Relaxed point defects in AgInS2 (I-42d)

Each is one defect in a periodic cell, named by the atoms that it adds and removes. Nearby atoms may have rearranged, and its site needn't be the most stable one. Unless it was free, the lattice is the bulk crystal's, which may come from another functional.

Mo in place of one Ag atom (Ag11In12MoS24, charge +3, atomic moments summing to 1.7 μB), relaxed in r2SCAN:
48
Lattice="2.9487 -8.8462 -5.6642 2.9487 8.8462 -5.6642 8.8462 -2.9487 5.6642" pbc="T T T"
Ag 5.873 -2.879 -8.543
In 8.841 -0.14 -8.399
S 4.395 -4.419 -7.128
S 4.483 1.442 -7.075
S 7.302 -1.442 -7.014
In 5.91 -5.817 -5.783
Ag 2.949 -2.907 -5.656
Ag 8.763 -3.016 -5.607
In 5.866 0.013 -5.58
In 11.721 0.029 -5.589
Ag 2.991 2.918 -5.632
In 5.982 5.838 -5.553
S 4.386 -7.552 -4.401
S 13.322 -4.243 -4.402
S 10.347 -1.51 -4.269
S 7.219 -4.484 -4.199
S 4.416 -1.449 -4.191
S 7.325 1.502 -4.245
S 4.468 4.442 -4.217
Ag 2.967 -5.943 -2.9
In 11.692 2.917 -2.928
Ag 8.843 -5.885 -2.835
In 5.868 -2.916 -2.823
In 11.777 -2.826 -2.757
Ag 8.83 -0.004 -2.837
In 5.907 2.946 -2.826
Ag 8.889 5.882 -2.788
Ag 2.903 -0.016 -2.731
S 7.38 -7.467 -1.464
S 4.357 -4.358 -1.465
S 10.357 -4.365 -1.476
S 7.362 -1.527 -1.421
S 4.423 1.535 -1.401
S 10.368 1.498 -1.419
S 7.364 4.387 -1.393
S 10.493 -10.33 -1.315
S 1.326 -1.465 -1.285
Ag 5.878 -5.898 -0.073
In 8.851 -2.961 -0.071
In 8.834 2.894 -0.111
Ag 5.939 0.035 0.008
S 10.27 -7.359 1.403
S 7.406 -4.403 1.361
S 4.417 -1.458 1.447
S 10.298 -1.546 1.385
S 7.482 1.509 1.431
In 8.981 0.028 2.703
Mo 8.851 -2.947 5.624

Mo in place of one Ag atom (Ag11In12MoS24, charge +1), relaxed in r2SCAN:
48
Lattice="2.9487 -8.8462 -5.6642 2.9487 8.8462 -5.6642 8.8462 -2.9487 5.6642" pbc="T T T"
Ag 5.876 -2.862 -8.546
In 8.814 -0.039 -8.462
S 4.412 -4.437 -7.15
S 4.445 1.437 -7.077
S 7.336 -1.419 -7.03
In 5.844 -5.878 -5.732
Ag 2.949 -2.952 -5.664
In 11.794 -0.031 -5.665
Ag 2.971 2.983 -5.666
Ag 8.8 -2.996 -5.614
In 5.863 0.009 -5.625
S 4.369 -7.512 -4.375
S 13.297 -4.257 -4.38
S 10.364 -1.481 -4.255
S 7.292 1.5 -4.252
S 7.221 -4.471 -4.23
S 4.425 -1.455 -4.216
S 4.474 4.464 -4.238
Ag 2.965 -5.93 -2.887
Ag 8.834 -5.879 -2.83
In 5.861 -2.934 -2.833
In 11.792 -2.894 -2.806
Ag 2.897 0.009 -2.792
Ag 8.825 0.017 -2.835
In 5.885 2.969 -2.835
Ag 8.871 5.888 -2.814
S 7.385 -7.467 -1.443
S 10.334 -4.356 -1.447
S 4.358 -4.348 -1.446
S 7.346 -1.529 -1.43
S 10.334 1.55 -1.443
S 4.408 1.551 -1.421
S 7.357 4.382 -1.41
S 10.481 -10.371 -1.347
S 1.321 -1.415 -1.32
Ag 5.874 -5.912 -0.075
In 8.862 2.958 -0.051
In 2.954 -2.919 0.027
In 8.834 -2.949 -0.047
Ag 5.9 0.032 0.006
S 10.259 -7.378 1.399
S 7.41 -4.421 1.359
S 4.383 -1.463 1.448
S 10.271 -1.485 1.36
S 7.458 1.515 1.411
In 8.824 -5.889 2.772
In 8.886 0.006 2.757
Mo 8.847 -2.94 5.646

Mo in place of one Ag atom (Ag11In12MoS24, charge -1), relaxed in r2SCAN:
48
Lattice="2.9487 -8.8462 -5.6642 2.9487 8.8462 -5.6642 8.8462 -2.9487 5.6642" pbc="T T T"
Mo 5.937 -0.039 -11.224
Ag 5.896 -2.906 -8.547
In 8.873 -0.029 -8.442
S 4.439 -4.471 -7.158
S 4.451 1.406 -7.072
S 7.35 -1.424 -7.04
In 5.879 -5.858 -5.667
Ag 3.001 -2.991 -5.662
In 11.862 -0.092 -5.65
Ag 2.963 2.973 -5.69
Ag 8.855 -2.951 -5.648
In 5.878 -0.014 -5.618
S 13.31 -4.307 -4.356
S 4.4 -7.516 -4.336
S 4.491 4.447 -4.259
S 7.311 -4.421 -4.219
S 4.445 -1.465 -4.185
S 10.384 -1.482 -4.208
S 7.305 1.48 -4.241
Ag 2.994 -5.949 -2.872
Ag 8.825 -5.899 -2.815
In 11.792 -2.957 -2.796
In 5.904 -2.944 -2.813
Ag 2.902 0.004 -2.779
Ag 8.847 0.023 -2.81
In 5.883 2.961 -2.83
Ag 8.905 5.889 -2.771
S 7.427 -7.483 -1.375
S 4.41 -4.38 -1.438
S 10.339 -4.388 -1.39
S 7.369 -1.528 -1.397
S 4.416 1.551 -1.402
S 10.343 1.564 -1.425
S 7.364 4.367 -1.416
S 10.537 -10.502 -1.27
S 1.321 -1.374 -1.285
Ag 5.905 -5.93 -0.047
In 8.852 -2.955 -0.006
In 2.97 -2.917 0.002
Ag 5.877 0.009 0.015
In 8.822 2.916 0.001
S 10.305 -7.407 1.41
S 7.422 -4.419 1.39
S 10.294 -1.482 1.378
S 4.407 -1.507 1.476
S 7.413 1.462 1.463
In 8.876 -5.893 2.791
In 8.836 -0.058 2.818

Mo in place of one Ag atom (Ag11In12MoS24, atomic moments summing to 0.7 μB), loosely relaxed in r2SCAN:
48
Lattice="2.9487 -8.8462 -5.6642 2.9487 8.8462 -5.6642 8.8462 -2.9487 5.6642" pbc="T T T"
Mo 5.907 -0.004 -11.291
Ag 5.873 -2.862 -8.554
In 8.831 -0.015 -8.468
S 4.419 -4.447 -7.166
S 4.44 1.425 -7.087
S 7.34 -1.411 -7.045
In 5.859 -5.857 -5.71
Ag 2.961 -2.968 -5.673
In 11.822 -0.06 -5.677
Ag 2.969 2.987 -5.684
Ag 8.818 -2.973 -5.637
In 5.864 0.003 -5.633
S 4.379 -7.491 -4.373
S 13.283 -4.276 -4.386
S 7.289 1.499 -4.257
S 4.471 4.467 -4.251
S 7.256 -4.435 -4.231
S 4.425 -1.453 -4.215
S 10.365 -1.474 -4.243
Ag 2.966 -5.929 -2.891
Ag 8.824 -5.878 -2.828
In 5.866 -2.932 -2.831
In 11.783 -2.918 -2.815
Ag 2.891 0.019 -2.803
Ag 8.83 0.029 -2.832
In 5.875 2.973 -2.843
Ag 8.867 5.89 -2.815
S 7.396 -7.466 -1.42
S 4.365 -4.352 -1.448
S 10.329 -4.36 -1.429
S 7.346 -1.521 -1.426
S 4.404 1.558 -1.423
S 10.333 1.562 -1.443
S 7.351 4.377 -1.423
S 10.498 -10.436 -1.333
S 1.308 -1.374 -1.313
Ag 5.878 -5.913 -0.075
In 2.941 -2.902 0.003
In 8.83 -2.944 -0.038
Ag 5.881 0.027 0.004
In 8.833 2.939 -0.036
S 10.268 -7.388 1.391
S 7.406 -4.415 1.361
S 4.379 -1.473 1.449
S 10.271 -1.473 1.355
S 7.423 1.493 1.432
In 8.846 -5.881 2.772
In 8.853 -0.018 2.778

Mo in place of one Ag atom (Ag11In12MoS24, charge +2, atomic moments summing to 2.5 μB), relaxed in r2SCAN:
48
Lattice="2.9487 -8.8462 -5.6642 2.9487 8.8462 -5.6642 8.8462 -2.9487 5.6642" pbc="T T T"
Mo 5.903 -0.005 -11.171
Ag 5.851 -2.846 -8.6
In 8.871 -0.065 -8.444
S 4.439 -4.411 -7.133
S 7.319 -1.412 -7.087
S 4.459 1.413 -7.123
In 5.987 -5.77 -5.768
Ag 8.796 -2.965 -5.678
Ag 2.972 -2.933 -5.652
Ag 2.986 2.904 -5.661
In 5.869 0.006 -5.633
In 11.775 0.012 -5.586
In 5.942 5.87 -5.589
S 4.555 -7.403 -4.4
S 13.143 -4.382 -4.432
S 10.351 -1.494 -4.273
S 7.314 1.492 -4.281
S 7.295 -4.406 -4.207
S 4.441 -1.442 -4.206
S 4.457 4.438 -4.249
Ag 2.983 -5.96 -2.931
In 5.894 2.943 -2.869
In 11.704 2.943 -2.858
Ag 8.84 -5.882 -2.828
In 5.878 -2.912 -2.822
In 11.758 -2.893 -2.807
Ag 8.815 0.003 -2.847
Ag 8.901 5.89 -2.763
Ag 2.896 -0.028 -2.736
S 4.351 -4.346 -1.471
S 7.406 -7.467 -1.429
S 10.349 -4.37 -1.442
S 7.369 -1.53 -1.412
S 4.433 1.543 -1.426
S 10.333 1.487 -1.417
S 7.35 4.353 -1.425
S 10.502 -10.351 -1.26
S 1.306 -1.448 -1.249
Ag 5.88 -5.884 -0.072
In 8.741 2.818 -0.093
In 8.851 -2.956 -0.041
Ag 5.901 0.012 -0.004
S 10.264 -7.336 1.435
S 7.412 -4.408 1.383
S 10.292 -1.527 1.402
S 4.406 -1.484 1.453
S 7.429 1.428 1.477
In 8.954 -0.009 2.793
